Relaxed structures from a DFT study of interstitial H near the interface of SiO2 on Si(001) (model 2)

They can include metastable forms and reference structures, such as a clean host or a free molecule. Learned potentials proposed many of the starting structures, and made any amorphous part.

A periodic cell (H7O84Si167, net moment 1 μB), relaxed in HSE06:
258
Lattice="12.1738 0 0 0 12.1738 0 0.0833 -0.0539 29.9199" pbc="T T T"
H 12.118 8.164 0.061
Si 9.064 6.946 0.217
Si 7.043 10.751 0.545
Si 4.12 5.259 0.675
O 7.858 7.94 0.666
Si 0.944 0.413 0.83
O 8.604 5.583 0.953
Si 10.065 3.015 1.105
O 3.907 6.811 1.068
Si 11.16 7.751 1.099
H 3.54 1.234 1.164
Si 4.928 1.762 1.238
Si 0.025 4.103 1.229
O 2.06 11.439 1.16
Si 10.925 11.645 1.278
Si 7.332 8.847 1.943
O 3.017 9.117 1.883
Si 6.17 0.057 2.218
Si 1.144 2.344 2.299
Si 8.747 4.597 2.25
Si 4.758 3.766 2.373
Si 3.565 7.668 2.412
Si 9.937 1.155 2.494
Si 12.06 6.072 2.472
Si 11.01 9.652 2.474
Si 2.535 10.572 2.459
Si 6.753 4.273 3.546
Si 5.617 8.005 3.5
Si 7.947 0.664 3.643
Si 9.047 9.192 3.623
Si 4.378 11.501 3.615
Si 2.974 3.011 3.674
Si 1.813 6.694 3.687
Si 10.286 5.463 3.832
Si 0.656 10.223 3.828
Si 11.664 1.821 3.878
Si 6.149 6.133 4.896
Si 3.697 1.169 4.967
Si 7.323 2.478 4.996
Si 2.416 4.861 5.023
Si 9.653 7.357 5.048
Si 4.978 9.713 5
Si 8.511 10.996 5.019
Si 0.069 12.11 5.121
Si 10.99 3.661 5.162
Si 1.243 8.433 5.166
Si 4.307 5.485 6.3
Si 1.915 0.568 6.404
Si 5.501 1.829 6.352
Si 9.127 3.034 6.427
Si 7.872 6.707 6.406
Si 11.516 7.894 6.431
Si 3.149 9.084 6.368
Si 6.727 10.361 6.405
Si 10.356 11.543 6.395
Si 0.648 4.305 6.453
Si 6.114 0.01 7.738
Si 1.289 2.435 7.722
Si 4.897 3.665 7.708
Si 3.691 7.272 7.736
Si 2.534 10.908 7.726
Si 9.754 1.188 7.756
Si 8.514 4.874 7.762
Si 12.153 6.095 7.812
Si 7.289 8.531 7.768
Si 10.946 9.735 7.776
Si 11.622 1.844 9.041
Si 0.688 10.296 9.037
Si 7.938 0.585 9.112
Si 3.085 3.046 9.104
Si 6.7 4.252 9.118
Si 10.33 5.46 9.15
Si 1.84 6.721 9.115
Si 5.468 7.916 9.127
Si 9.119 9.114 9.124
Si 4.306 11.569 9.113
Si 0.394 0.083 10.222
Si 2.45 4.878 10.443
Si 3.724 1.22 10.476
Si 7.315 2.396 10.456
Si 10.961 3.599 10.459
Si 6.098 6.097 10.469
Si 9.719 7.308 10.487
Si 1.212 8.533 10.505
Si 4.836 9.743 10.483
Si 8.441 10.91 10.484
H 11.302 11.773 11.191
Si 9.133 2.954 11.802
Si 0.612 4.253 11.776
Si 4.274 5.481 11.808
Si 7.903 6.722 11.848
Si 11.529 7.934 11.848
Si 6.641 10.344 11.847
Si 1.951 0.591 11.87
Si 5.525 1.798 11.857
Si 3.022 9.175 11.861
Si 10.038 11.378 12.108
Si 1.24 2.437 13.119
Si 8.495 4.812 13.078
Si 12.113 6.063 13.121
Si 3.677 7.328 13.135
Si 4.9 3.65 13.157
Si 7.335 8.585 13.217
Si 9.646 1.158 13.268
Si 2.414 10.932 13.338
Si 6.018 12.123 13.26
Si 10.941 9.645 13.393
Si 11.592 1.776 14.431
Si 1.788 6.733 14.368
Si 3.075 3.028 14.476
Si 6.731 4.254 14.512
Si 10.258 5.416 14.453
Si 5.505 7.943 14.509
Si 7.819 0.522 14.636
Si 9.089 9.124 14.74
Si 4.247 11.492 14.743
Si 0.585 10.341 14.766
Si 2.53 4.969 15.665
Si 10.956 3.582 15.754
Si 6.335 6.178 15.807
Si 3.648 1.279 15.945
Si 7.362 2.451 15.871
Si 9.367 7.076 15.882
Si 12.137 0.14 16.007
Si 1.142 8.335 15.968
Si 4.846 9.557 16.106
Si 8.464 10.975 16.164
O 7.845 6.599 16.45
Si 0.597 4.467 16.917
Si 4.205 6.017 17.006
Si 11.465 7.266 17.116
Si 10.087 0.268 17.23
Si 5.53 1.991 17.201
Si 9.336 2.593 17.171
Si 1.778 0.917 17.33
Si 3.198 8.205 17.275
Si 6.725 9.954 17.544
O 12.111 5.834 17.562
O 5.263 3.319 18.096
O 5.995 0.839 18.235
H 2.15 11.966 18.223
Si 1.433 3.004 18.494
O 11.312 8.037 18.527
O 9.138 3.354 18.635
Si 4.231 4.407 18.696
O 2.993 8.492 18.884
O 2.847 3.629 19.032
Si 6 11.608 19.014
O 9.939 10.155 19.142
O 8.817 7.866 19.435
Si 7.263 8.4 19.357
Si 10.49 11.654 19.387
O 6.242 7.128 19.502
Si 10.239 8.636 19.547
O 4.514 11.377 19.621
O 0.441 2.926 19.771
O 12.054 11.704 19.853
O 4.84 4.952 20.088
Si 8.898 3.203 20.234
O 7.047 11.699 20.249
O 7.889 1.975 20.493
Si 2.93 8.321 20.494
O 9.63 0.054 20.634
H 7.036 9.22 20.567
Si 5.368 6.366 20.653
O 2.319 0.034 20.802
O 1.436 7.9 20.939
Si 8.109 0.463 21.013
O 10.302 2.884 20.959
O 8.237 4.494 20.959
O 4.069 7.277 21.005
O 10.971 8.658 20.975
Si 3.639 11.272 20.969
Si 11.886 2.759 21.191
O 3.22 9.738 21.191
Si 0.743 12.116 21.173
Si 12.194 7.91 21.723
O 0.168 1.324 21.769
O 11.708 6.378 21.817
O 6.306 5.986 21.924
O 4.537 11.706 22.228
O 0.123 3.861 22.277
Si 7.343 4.784 22.293
O 0.635 10.989 22.295
H 7.931 0.338 22.46
O 6.594 3.414 22.744
Si 12.007 5.285 22.952
O 0.12 8.638 23.175
O 8.256 5.219 23.563
Si 12.225 10.21 23.563
O 4.983 1.563 23.734
O 1.147 5.78 23.726
Si 4.606 0.002 23.765
O 10.716 10.743 23.806
O 10.815 5.29 24.022
Si 6.113 2.643 24.085
O 3.159 11.92 24.438
Si 9.42 4.792 24.611
O 5.723 11.386 24.606
O 9.542 3.181 24.741
O 7.328 1.869 24.839
O 8.212 10.629 24.783
O 0.98 10.497 24.863
O 3.23 5.237 25.025
O 5.61 6.35 24.963
O 6.328 8.873 24.964
Si 9.727 11.097 25.034
O 5.465 3.742 25.06
O 9.653 0.539 25.224
Si 1.647 5.411 25.2
Si 8.832 1.918 25.448
Si 6.729 10.387 25.351
Si 4.738 5.097 25.496
Si 2.391 10.985 25.497
O 0.974 3.989 25.631
Si 6.044 7.597 25.892
O 3.311 9.718 25.898
O 9.185 5.47 26.065
O 1.269 6.631 26.199
O 10.31 10.195 26.238
O 2.914 2.464 26.549
O 7.367 7.242 26.745
O 0.455 1.57 26.843
Si 1.385 2.919 26.782
O 4.844 7.904 26.927
O 2.143 11.766 26.884
O 8.779 2.219 27.031
O 6.662 10.548 26.978
O 4.736 5.144 27.111
H 3.625 2.625 27.174
Si 8.27 6.02 27.281
Si 3.73 8.998 27.293
O 12.021 8.514 27.505
Si 1.089 7.438 27.591
Si 11.132 9.886 27.582
Si 0.905 0.239 27.684
O 7.302 4.803 27.758
O 2.424 8.299 27.932
O 12.01 11.218 27.861
O 5.428 2.907 28.09
O 1.175 3.7 28.163
Si 5.77 4.497 28.151
O 5.494 0.285 28.287
O 4.428 10.04 28.329
Si 5.836 10.864 28.364
O 9.301 0.162 28.525
Si 8.879 1.723 28.548
O 9.144 6.574 28.532
O 0.918 6.285 28.732
O 10.015 9.797 28.774
Si 5.86 1.666 29.052
O 1.278 0.739 29.18
O 7.453 1.808 29.294
Si 1.314 4.801 29.311
O 9.862 2.66 29.419
O 5.487 5.118 29.604
Si 9.407 11.1 29.602
O 2.873 4.751 29.792

A periodic cell (H7O84Si167, net moment 1 μB), relaxed in HSE06:
258
Lattice="12.1738 0 0 0 12.1738 0 0.0833 -0.0539 29.9199" pbc="T T T"
H 12.093 8.165 0.068
Si 9.044 6.941 0.229
Si 7.025 10.741 0.553
Si 4.101 5.249 0.682
O 7.831 7.919 0.693
Si 0.926 0.401 0.838
O 8.596 5.565 0.948
Si 10.046 3.004 1.11
O 3.887 6.798 1.085
Si 11.141 7.747 1.109
H 3.519 1.22 1.163
Si 4.905 1.749 1.242
Si 0.005 4.094 1.236
O 2.037 11.423 1.171
Si 10.905 11.635 1.285
O 2.974 9.093 1.908
Si 7.305 8.84 1.961
Si 6.145 0.044 2.227
Si 1.119 2.332 2.306
Si 8.728 4.586 2.252
Si 4.732 3.753 2.377
Si 3.537 7.648 2.432
Si 9.915 1.144 2.499
Si 12.041 6.065 2.477
Si 10.985 9.646 2.486
Si 2.505 10.557 2.474
Si 6.729 4.266 3.543
Si 5.58 8.004 3.525
Si 7.923 0.656 3.648
Si 9.022 9.186 3.635
Si 4.349 11.489 3.626
Si 2.946 3.001 3.68
Si 1.789 6.668 3.71
Si 10.266 5.457 3.833
Si 0.627 10.216 3.845
Si 11.64 1.808 3.887
Si 6.122 6.12 4.899
Si 3.663 1.16 4.973
Si 7.301 2.476 4.995
Si 4.932 9.713 5.032
Si 8.485 10.992 5.029
Si 2.384 4.83 5.056
Si 9.633 7.348 5.053
Si 0.033 12.1 5.144
Si 10.968 3.656 5.162
Si 1.22 8.419 5.173
Si 5.47 1.834 6.34
Si 4.284 5.476 6.309
Si 1.885 0.557 6.421
Si 9.108 3.035 6.421
Si 7.849 6.694 6.403
Si 11.501 7.879 6.432
Si 3.094 9.09 6.412
Si 6.699 10.357 6.412
Si 10.32 11.533 6.421
Si 0.612 4.262 6.493
Si 6.056 0.012 7.722
Si 4.873 3.656 7.715
Si 3.672 7.265 7.747
Si 9.715 1.197 7.763
Si 1.238 2.387 7.777
Si 8.497 4.869 7.763
Si 12.139 6.083 7.818
Si 7.263 8.515 7.763
Si 10.927 9.71 7.784
Si 2.462 10.912 7.78
Si 7.865 0.619 9.078
Si 11.571 1.757 9.124
Si 3.061 3.032 9.114
Si 6.682 4.252 9.119
Si 1.829 6.709 9.12
Si 5.456 7.913 9.13
Si 9.104 9.061 9.105
Si 0.604 10.324 9.122
Si 4.274 11.569 9.117
Si 10.32 5.444 9.152
H 9.912 11.56 9.523
Si 8.65 10.97 10.401
Si 3.674 1.204 10.489
Si 7.28 2.401 10.468
Si 10.95 3.587 10.457
Si 2.444 4.87 10.452
Si 6.101 6.1 10.471
Si 9.734 7.292 10.492
Si 1.235 8.532 10.504
Si 4.887 9.764 10.479
Si 12.2 12.124 10.528
Si 9.124 2.949 11.802
Si 0.606 4.243 11.78
Si 4.278 5.48 11.807
Si 7.915 6.72 11.847
Si 11.554 7.933 11.85
Si 6.724 10.385 11.816
Si 1.874 0.563 11.869
Si 5.486 1.792 11.863
Si 3.06 9.189 11.858
Si 10.405 11.489 11.928
Si 1.257 2.437 13.127
Si 8.507 4.812 13.079
Si 12.132 6.063 13.119
Si 3.701 7.337 13.127
Si 9.714 1.135 13.216
Si 4.908 3.658 13.165
Si 7.376 8.611 13.192
Si 6.047 12.126 13.249
Si 11.003 9.698 13.348
Si 2.445 10.942 13.341
Si 11.61 1.793 14.439
Si 10.279 5.416 14.447
Si 1.812 6.739 14.359
Si 3.087 3.038 14.482
Si 6.75 4.258 14.513
Si 5.535 7.969 14.485
Si 7.877 0.511 14.592
Si 9.142 9.16 14.699
Si 4.28 11.496 14.738
Si 0.625 10.342 14.769
Si 2.553 4.983 15.666
Si 7.406 2.435 15.84
Si 10.98 3.595 15.765
Si 6.371 6.204 15.781
Si 9.41 7.103 15.845
Si 3.673 1.284 15.94
Si 12.163 0.145 16.003
Si 1.176 8.34 15.962
Si 4.873 9.565 16.101
Si 8.495 10.981 16.148
O 7.88 6.644 16.411
Si 0.621 4.486 16.924
Si 4.242 6.034 16.989
Si 11.493 7.283 17.102
Si 10.114 0.272 17.227
Si 5.568 1.985 17.178
Si 9.357 2.596 17.168
Si 1.803 0.925 17.327
Si 3.225 8.211 17.27
Si 6.753 9.964 17.534
O 12.126 5.849 17.567
O 5.326 3.34 18.043
O 6.005 0.848 18.241
H 2.172 11.978 18.226
Si 1.475 3.017 18.49
O 11.335 8.07 18.503
O 9.13 3.359 18.627
Si 4.287 4.411 18.663
O 3.009 8.492 18.878
O 2.908 3.622 18.995
Si 6.022 11.612 19.012
O 9.94 10.162 19.151
Si 7.293 8.406 19.345
O 8.843 7.86 19.414
Si 10.505 11.657 19.386
O 6.266 7.141 19.495
Si 10.258 8.641 19.535
O 4.54 11.368 19.627
O 0.508 2.957 19.787
O 12.071 11.7 19.846
O 4.892 4.946 20.061
Si 8.917 3.205 20.229
O 7.071 11.704 20.245
O 7.911 1.979 20.505
Si 2.947 8.31 20.487
O 9.653 0.062 20.636
Si 5.394 6.364 20.638
H 7.078 9.227 20.557
O 2.336 0.017 20.799
O 10.337 2.886 20.921
O 1.453 7.89 20.937
Si 8.131 0.465 21.015
O 8.264 4.492 20.971
O 4.083 7.258 20.988
O 10.991 8.65 20.961
Si 3.658 11.259 20.97
Si 11.916 2.766 21.184
O 3.242 9.724 21.19
Si 0.759 12.112 21.167
Si 12.21 7.904 21.718
O 0.191 1.326 21.754
O 11.719 6.373 21.82
O 6.326 5.986 21.916
O 4.545 11.694 22.237
O 0.122 3.856 22.294
Si 7.353 4.78 22.294
O 0.634 10.992 22.294
H 7.95 0.332 22.462
O 6.593 3.413 22.738
Si 12.006 5.284 22.962
O 0.13 8.637 23.167
O 8.253 5.21 23.575
Si 12.225 10.209 23.56
O 4.984 1.56 23.733
O 1.144 5.778 23.739
Si 4.607 -0.001 23.771
O 10.713 10.734 23.806
O 10.809 5.294 24.027
Si 6.114 2.642 24.08
O 3.16 11.919 24.444
Si 9.419 4.789 24.624
O 5.723 11.388 24.619
O 7.331 1.868 24.831
O 9.549 3.178 24.756
O 8.209 10.623 24.791
O 0.976 10.497 24.86
O 3.225 5.221 25.034
O 5.597 6.35 24.96
O 6.32 8.871 24.97
Si 9.725 11.09 25.036
O 5.467 3.74 25.058
O 9.653 0.533 25.224
Si 1.642 5.401 25.211
Si 6.726 10.383 25.36
Si 8.831 1.913 25.451
Si 4.736 5.091 25.497
Si 2.386 10.984 25.5
O 0.968 3.978 25.637
Si 6.032 7.593 25.893
O 3.301 9.714 25.902
O 9.181 5.466 26.078
O 1.265 6.619 26.213
O 10.308 10.189 26.241
O 2.899 2.446 26.573
O 7.354 7.234 26.745
Si 1.371 2.91 26.792
O 0.44 1.562 26.853
O 4.833 7.898 26.929
O 2.131 11.761 26.888
O 8.764 2.205 27.035
O 6.657 10.541 26.988
O 4.736 5.14 27.112
H 3.613 2.636 27.186
Si 8.261 6.017 27.29
Si 3.719 8.992 27.297
O 12.011 8.506 27.511
Si 1.08 7.431 27.601
Si 11.122 9.877 27.588
Si 0.893 0.23 27.691
O 7.297 4.799 27.774
O 2.415 8.293 27.939
O 12.001 11.208 27.871
O 5.418 2.903 28.099
O 1.153 3.696 28.17
Si 5.763 4.493 28.159
O 5.483 0.279 28.29
O 4.418 10.034 28.333
Si 5.825 10.857 28.37
O 9.284 0.15 28.53
O 9.127 6.583 28.541
Si 8.863 1.712 28.553
O 0.904 6.281 28.745
O 10.001 9.788 28.776
Si 5.846 1.659 29.058
O 1.266 0.728 29.188
O 7.439 1.8 29.302
Si 1.295 4.795 29.32
O 9.849 2.648 29.423
O 5.469 5.115 29.61
Si 9.391 11.088 29.607
O 2.856 4.742 29.795

A periodic cell (H7O84Si167, charge -1), relaxed in HSE06:
258
Lattice="12.1738 0 0 0 12.1738 0 0.0833 -0.0539 29.9199" pbc="T T T"
H 12.082 8.163 0.066
Si 9.042 6.938 0.236
Si 7.026 10.739 0.565
Si 4.1 5.246 0.689
O 7.827 7.917 0.693
Si 0.924 0.401 0.846
O 8.592 5.559 0.947
Si 10.044 3.002 1.117
O 3.888 6.797 1.084
Si 11.139 7.746 1.116
H 3.515 1.218 1.154
Si 4.902 1.746 1.247
Si 12.176 4.094 1.244
O 2.036 11.421 1.171
Si 10.904 11.633 1.293
O 2.978 9.093 1.901
Si 7.306 8.835 1.969
Si 6.142 0.044 2.236
Si 1.117 2.333 2.312
Si 8.727 4.585 2.258
Si 4.73 3.75 2.383
Si 3.539 7.649 2.433
Si 9.913 1.143 2.505
Si 12.042 6.066 2.484
Si 10.984 9.643 2.493
Si 2.505 10.554 2.476
Si 6.728 4.261 3.549
Si 5.579 8.004 3.531
Si 9.021 9.183 3.643
Si 4.345 11.487 3.633
Si 7.921 0.656 3.657
Si 2.944 3 3.687
Si 1.792 6.67 3.712
Si 10.264 5.458 3.838
Si 0.63 10.213 3.849
Si 11.639 1.809 3.894
Si 6.123 6.117 4.902
Si 3.66 1.16 4.98
Si 7.302 2.476 5.006
Si 4.935 9.713 5.04
Si 8.486 10.99 5.035
Si 2.383 4.832 5.061
Si 9.635 7.346 5.062
Si 0.031 12.097 5.147
Si 10.962 3.656 5.169
Si 1.219 8.415 5.178
Si 5.468 1.829 6.345
Si 4.284 5.476 6.315
Si 1.883 0.553 6.429
Si 9.112 3.021 6.436
Si 7.845 6.693 6.407
Si 11.5 7.889 6.443
Si 3.094 9.09 6.415
Si 6.7 10.36 6.425
Si 10.322 11.53 6.426
Si 0.61 4.263 6.496
Si 6.059 0.02 7.735
Si 4.877 3.657 7.72
Si 9.726 1.179 7.781
Si 1.241 2.391 7.781
Si 8.497 4.866 7.765
Si 12.136 6.084 7.819
Si 3.672 7.267 7.754
Si 7.258 8.508 7.769
Si 10.919 9.722 7.8
Si 2.469 10.909 7.79
Si 7.868 0.628 9.083
Si 11.577 1.757 9.123
Si 3.066 3.03 9.117
Si 6.682 4.259 9.127
Si 1.825 6.708 9.123
Si 5.447 7.927 9.141
Si 9.1 9.048 9.101
Si 0.604 10.321 9.121
Si 4.28 11.563 9.127
Si 10.319 5.443 9.158
H 10.126 11.467 9.314
Si 8.791 11.029 10.294
Si 3.677 1.202 10.495
Si 7.272 2.404 10.466
Si 10.952 3.583 10.455
Si 2.444 4.87 10.452
Si 6.1 6.11 10.471
Si 9.724 7.288 10.493
Si 1.236 8.533 10.507
Si 4.913 9.777 10.508
Si 12.182 12.118 10.514
Si 6.829 10.42 11.731
Si 9.122 2.945 11.801
Si 0.604 4.244 11.78
Si 4.278 5.481 11.808
Si 11.547 7.939 11.847
Si 1.863 0.557 11.856
Si 5.49 1.783 11.871
Si 7.908 6.73 11.857
Si 3.067 9.191 11.85
Si 10.403 11.498 11.928
Si 1.256 2.433 13.121
Si 8.504 4.812 13.074
Si 12.129 6.068 13.114
Si 3.701 7.34 13.126
Si 9.715 1.132 13.223
Si 4.907 3.654 13.164
Si 7.353 8.643 13.168
Si 6.057 12.087 13.219
Si 10.998 9.71 13.345
Si 2.446 10.944 13.334
Si 11.607 1.802 14.439
Si 10.275 5.42 14.443
Si 1.81 6.741 14.355
Si 3.083 3.039 14.479
Si 6.748 4.257 14.512
Si 5.542 7.969 14.479
Si 7.863 0.512 14.582
Si 9.129 9.159 14.682
Si 4.287 11.498 14.724
Si 0.625 10.341 14.761
Si 2.548 4.985 15.664
Si 7.399 2.432 15.838
Si 10.979 3.602 15.764
Si 6.37 6.206 15.776
Si 9.404 7.11 15.837
Si 3.673 1.281 15.932
Si 12.165 0.147 15.996
Si 1.176 8.343 15.958
Si 4.868 9.565 16.092
Si 8.494 10.982 16.134
O 7.878 6.645 16.414
Si 0.615 4.497 16.924
Si 4.241 6.034 16.983
Si 11.49 7.289 17.094
Si 10.113 0.272 17.215
Si 5.561 1.986 17.176
Si 9.355 2.596 17.161
Si 1.802 0.932 17.321
Si 3.225 8.21 17.264
Si 6.751 9.965 17.523
O 12.122 5.859 17.576
O 5.316 3.335 18.051
O 5.993 0.85 18.247
H 2.169 11.994 18.232
Si 1.47 3.023 18.483
O 11.332 8.083 18.497
O 9.13 3.354 18.63
Si 4.279 4.415 18.659
O 3.008 8.491 18.879
O 2.899 3.631 19.005
Si 6.021 11.609 19.004
O 9.932 10.168 19.163
Si 7.289 8.412 19.335
O 8.84 7.863 19.416
Si 10.503 11.664 19.374
O 6.267 7.142 19.497
Si 10.255 8.644 19.529
O 4.543 11.36 19.632
O 0.502 2.96 19.785
O 12.069 11.7 19.846
O 4.888 4.947 20.061
Si 8.915 3.206 20.228
O 7.07 11.707 20.242
O 7.906 1.984 20.516
Si 2.946 8.309 20.483
O 9.656 0.076 20.627
Si 5.393 6.365 20.634
H 7.074 9.228 20.552
O 2.336 0.016 20.805
O 10.333 2.894 20.93
O 1.453 7.883 20.939
Si 8.131 0.465 21.009
O 8.261 4.494 20.971
O 4.084 7.261 20.992
O 10.99 8.646 20.958
Si 3.656 11.254 20.969
Si 11.914 2.768 21.181
O 3.232 9.722 21.194
Si 0.757 12.114 21.163
Si 12.207 7.902 21.714
O 0.19 1.328 21.753
O 11.715 6.372 21.825
O 6.321 5.985 21.917
O 4.542 11.686 22.241
O 0.123 3.855 22.296
Si 7.35 4.781 22.292
O 0.63 10.998 22.296
H 7.955 0.324 22.456
O 6.591 3.413 22.741
Si 12.004 5.282 22.963
O 0.127 8.638 23.164
O 8.25 5.21 23.576
Si 12.223 10.209 23.557
O 4.985 1.556 23.732
O 1.139 5.777 23.744
Si 4.606 -0.005 23.772
O 10.71 10.732 23.809
O 10.806 5.29 24.029
Si 6.112 2.64 24.081
O 3.159 11.92 24.449
Si 9.415 4.788 24.625
O 5.721 11.385 24.623
O 7.328 1.868 24.836
O 9.544 3.177 24.759
O 8.206 10.62 24.794
O 0.976 10.496 24.859
O 3.222 5.223 25.037
O 5.596 6.347 24.964
O 6.318 8.869 24.973
Si 9.723 11.088 25.038
O 5.46 3.737 25.057
O 9.649 0.532 25.225
Si 1.639 5.401 25.216
Si 6.724 10.38 25.365
Si 8.828 1.911 25.455
Si 4.733 5.089 25.501
Si 2.383 10.983 25.502
O 0.968 3.977 25.641
Si 6.03 7.59 25.897
O 3.299 9.714 25.905
O 9.176 5.466 26.078
O 1.262 6.619 26.216
O 10.306 10.187 26.242
O 2.899 2.451 26.579
O 7.351 7.231 26.75
Si 1.369 2.911 26.8
O 0.44 1.562 26.856
O 4.829 7.896 26.93
O 2.128 11.761 26.889
O 8.766 2.203 27.038
O 6.656 10.537 26.992
O 4.735 5.136 27.115
H 3.611 2.632 27.199
Si 8.258 6.015 27.295
Si 3.717 8.994 27.3
O 12.009 8.506 27.511
Si 1.077 7.43 27.607
Si 11.118 9.877 27.592
Si 0.892 0.23 27.697
O 7.293 4.795 27.772
O 2.412 8.295 27.94
O 11.998 11.208 27.868
O 5.414 2.899 28.1
O 1.147 3.698 28.173
Si 5.76 4.489 28.164
O 5.486 0.277 28.291
O 4.419 10.034 28.334
Si 5.829 10.855 28.38
O 9.281 0.149 28.534
O 9.124 6.58 28.544
Si 8.864 1.711 28.559
O 0.903 6.28 28.747
O 9.997 9.79 28.777
Si 5.844 1.657 29.065
O 1.264 0.726 29.192
O 7.437 1.804 29.302
Si 1.293 4.794 29.33
O 9.849 2.648 29.425
O 5.468 5.112 29.613
Si 9.389 11.089 29.617
O 2.857 4.742 29.792
